Relaxed surfaces of Sc5Sn3Co8 (Pm-3m)

Miller indices refer to the conventional cell with roughly a = 6.2 Å. A slab's termination, or an adsorbate's site, needn't be the most stable one. Unless it was free, the lattice is the bulk crystal's, which may come from another functional.

A (110) slab (24 Co, 15 Sc and 9 Sn atoms), relaxed in r2SCAN with the first 16 atoms held:
48
Lattice="6.1126 0 0 0 8.9091 0 0 0 26.05" pbc="T T F"
Sc 0 0 11.905
Sn 3.056 0 11.905
Co 1.539 2.241 11.905
Co 4.573 2.241 11.905
Sc 0 4.455 11.905
Sc 3.056 4.455 11.905
Co 1.539 6.668 11.905
Co 4.573 6.668 11.905
Co 1.539 0 14.146
Co 4.573 0 14.146
Sn 0 2.227 14.132
Sc 3.056 2.227 14.132
Co 1.539 4.455 14.118
Co 4.573 4.455 14.118
Sn 0 6.682 14.132
Sc 3.056 6.682 14.132
Sc 3.056 0 7.299
Sn 3.056 4.455 7.394
Sc 0 0 7.457
Sc 0 4.455 7.479
Co 1.591 2.225 7.553
Co 4.521 2.225 7.552
Co 1.591 6.684 7.553
Co 4.521 6.684 7.552
Co 1.552 0 9.602
Co 4.56 0 9.602
Sn 0 2.221 9.688
Sc 3.056 2.211 9.693
Co 1.535 4.455 9.685
Co 4.577 4.455 9.685
Sn 0 6.688 9.688
Sc 3.056 6.698 9.693
Sc 0 0 16.345
Sc 0 4.455 16.308
Sc 3.056 0 16.413
Co 1.556 2.223 16.38
Co 4.556 2.222 16.38
Sn 3.056 4.455 16.362
Co 1.556 6.686 16.38
Co 4.556 6.687 16.38
Co 1.506 0 18.51
Co 4.606 0 18.51
Co 1.391 4.455 18.463
Co 4.721 4.455 18.464
Sn 0 2.194 18.605
Sc 3.056 2.293 18.599
Sc 3.056 6.616 18.599
Sn 0 6.715 18.605

A (210) slab (32 Co, 20 Sc and 12 Sn atoms), relaxed in r2SCAN with the first 24 atoms held:
64
Lattice="6.1126 0 0 0 14.0865 0 0 0 26.8692" pbc="T T F"
Co 1.539 2.109 11.685
Co 4.573 2.109 11.685
Co 1.539 9.143 11.667
Co 4.573 9.143 11.667
Sn 0 4.226 12.376
Sc 3.056 4.226 12.376
Sc 0 11.269 12.376
Sn 3.056 11.269 12.376
Co 1.539 6.343 13.067
Co 4.573 6.343 13.067
Co 1.539 13.395 13.085
Co 4.573 13.395 13.085
Sc 0 1.409 13.785
Sc 3.056 1.409 13.785
Sn 0 8.452 13.785
Sc 3.056 8.452 13.785
Co 1.539 3.509 14.485
Co 4.573 3.509 14.485
Co 1.539 10.561 14.502
Co 4.573 10.561 14.502
Sc 0 5.635 15.193
Sn 3.056 5.635 15.193
Sn 0 12.678 15.193
Sc 3.056 12.678 15.193
Co 1.829 11.058 7.831
Co 4.281 11.059 7.832
Sc 3.056 13.363 7.829
Sc 0 13.006 8.093
Co 1.405 7.248 8.945
Co 4.707 7.248 8.945
Co 1.536 0.803 9.048
Co 4.576 0.804 9.048
Sn 3.056 2.883 9.522
Sn 0 9.724 9.473
Sc 0 2.885 9.577
Sc 3.056 9.577 9.592
Co 1.595 11.97 10.002
Co 4.518 11.971 10.003
Co 1.574 5.031 10.174
Co 4.539 5.031 10.174
Sc 3.056 6.975 10.984
Sn 0 14.06 11
Sc 3.056 14.058 10.98
Sc 0 7.044 11.074
Co 1.531 0.721 15.913
Co 4.582 0.721 15.913
Co 1.558 7.743 15.92
Co 4.555 7.743 15.92
Sn 0 2.81 16.591
Sc 3.056 9.844 16.645
Sc 0 9.854 16.572
Sc 3.056 2.867 16.69
Co 1.406 4.988 17.235
Co 4.706 4.988 17.235
Co 1.543 11.989 17.315
Co 4.57 11.989 17.315
Sn 3.056 0.017 17.973
Sc 3.056 6.974 18.004
Sc 0 14.069 18.012
Sn 0 7.103 18.056
Co 1.533 9.219 18.661
Co 4.579 9.219 18.661
Sn 0 11.242 19.382
Sc 3.056 11.382 19.376

A (100) slab (16 Co, 10 Sc and 6 Sn atoms), relaxed in r2SCAN with the first 16 atoms held:
32
Lattice="6.1126 0 0 0 6.2997 0 0 0 25.9147" pbc="T T F"
Sn 0 0 10.6
Sc 3.056 0 10.6
Sc 0 3.15 10.6
Sc 3.056 3.15 10.6
Co 1.539 1.585 12.165
Co 4.573 1.585 12.165
Co 1.539 4.715 12.165
Co 4.573 4.715 12.165
Sc 0 0 13.75
Sn 3.056 0 13.75
Sn 0 3.15 13.75
Sc 3.056 3.15 13.75
Co 1.539 1.585 15.334
Co 4.573 1.585 15.334
Co 1.539 4.715 15.334
Co 4.573 4.715 15.334
Sc 3.056 3.15 7.393
Sc 0 0 7.456
Sn 3.056 0 7.471
Sn 0 3.15 7.453
Co 1.548 1.596 8.993
Co 4.564 1.596 8.993
Co 1.548 4.704 8.993
Co 4.564 4.703 8.993
Sc 0 3.15 16.845
Sc 3.056 3.15 16.864
Sc 3.056 0 16.953
Sn 0 0 17.061
Co 1.592 1.864 18.511
Co 4.521 1.864 18.511
Co 1.592 4.435 18.511
Co 4.521 4.435 18.511

A (221) slab (40 Co, 25 Sc and 15 Sn atoms, net moment 1.3 μB), relaxed in r2SCAN with the first 28 atoms held:
80
Lattice="8.9091 0 0 4.4545 13.0116 0 0 0 25.3763" pbc="T T F"
Sn 2.227 3.456 11.108
Sn 6.682 3.456 11.108
Sc 4.455 9.962 11.108
Sc 8.909 9.962 11.108
Co 4.455 4.897 11.648
Co 8.909 4.907 11.622
Co 6.696 11.408 11.635
Co 11.123 11.408 11.635
Sc 2.227 6.327 12.155
Sc 6.682 6.327 12.155
Sn 4.455 12.833 12.155
Sc 8.909 12.833 12.155
Co 2.241 1.247 12.674
Co 6.668 1.247 12.674
Co 4.455 7.748 12.687
Co 8.909 7.757 12.661
Sc 4.455 2.693 13.201
Sc 8.909 2.693 13.201
Sn 6.682 9.199 13.201
Sn 11.136 9.199 13.201
Co 2.241 4.14 13.728
Co 6.668 4.14 13.728
Co 4.455 10.641 13.741
Co 8.909 10.65 13.715
Sc 4.455 5.565 14.247
Sn 8.909 5.565 14.247
Sc 6.682 12.071 14.247
Sc 11.136 12.071 14.247
Co 6.83 12.931 7.731
Co 10.988 12.931 7.731
Sc 8.909 1.353 7.869
Sn 4.455 1.495 7.947
Sc 6.646 7.652 8.082
Sc 11.172 7.653 8.082
Co 2.203 2.724 8.546
Co 6.706 2.724 8.546
Co 4.455 9.306 8.633
Co 8.909 9.273 8.593
Sc 8.909 4.306 8.93
Sc 4.455 4.318 8.977
Sn 6.681 10.664 8.999
Sn 11.137 10.664 8.999
Co 4.454 12.222 9.323
Co 8.909 12.197 9.406
Co 2.218 5.676 9.636
Co 6.691 5.676 9.636
Sc 8.909 7.078 10.021
Sc 2.205 0.599 10.114
Sc 6.705 0.599 10.114
Sn 4.455 7.076 10.075
Co 8.909 2.04 10.466
Co 4.455 2.049 10.596
Co 6.695 8.498 10.555
Co 11.124 8.498 10.555
Co 4.454 0.509 14.741
Co 8.909 0.483 14.817
Co 6.67 6.949 14.768
Co 11.147 6.949 14.769
Sc 8.907 8.436 15.202
Sc 4.455 8.456 15.232
Sn 2.222 1.958 15.256
Sn 6.687 1.958 15.256
Co 4.455 3.416 15.714
Co 8.909 3.373 15.699
Co 6.671 9.884 15.998
Co 11.142 9.881 15.99
Sc 2.193 4.72 16.399
Sc 6.717 4.72 16.399
Sn 8.909 11.368 16.396
Sc 4.454 11.361 16.485
Co 6.694 12.799 16.713
Co 11.124 12.8 16.713
Co 4.456 6.253 16.771
Co 8.91 6.33 16.797
Sc 4.455 1.426 17.185
Sc 8.909 1.43 17.25
Sn 6.687 7.583 17.394
Sn 11.135 7.585 17.393
Co 4.46 8.875 17.7
Co 8.91 9.01 17.651
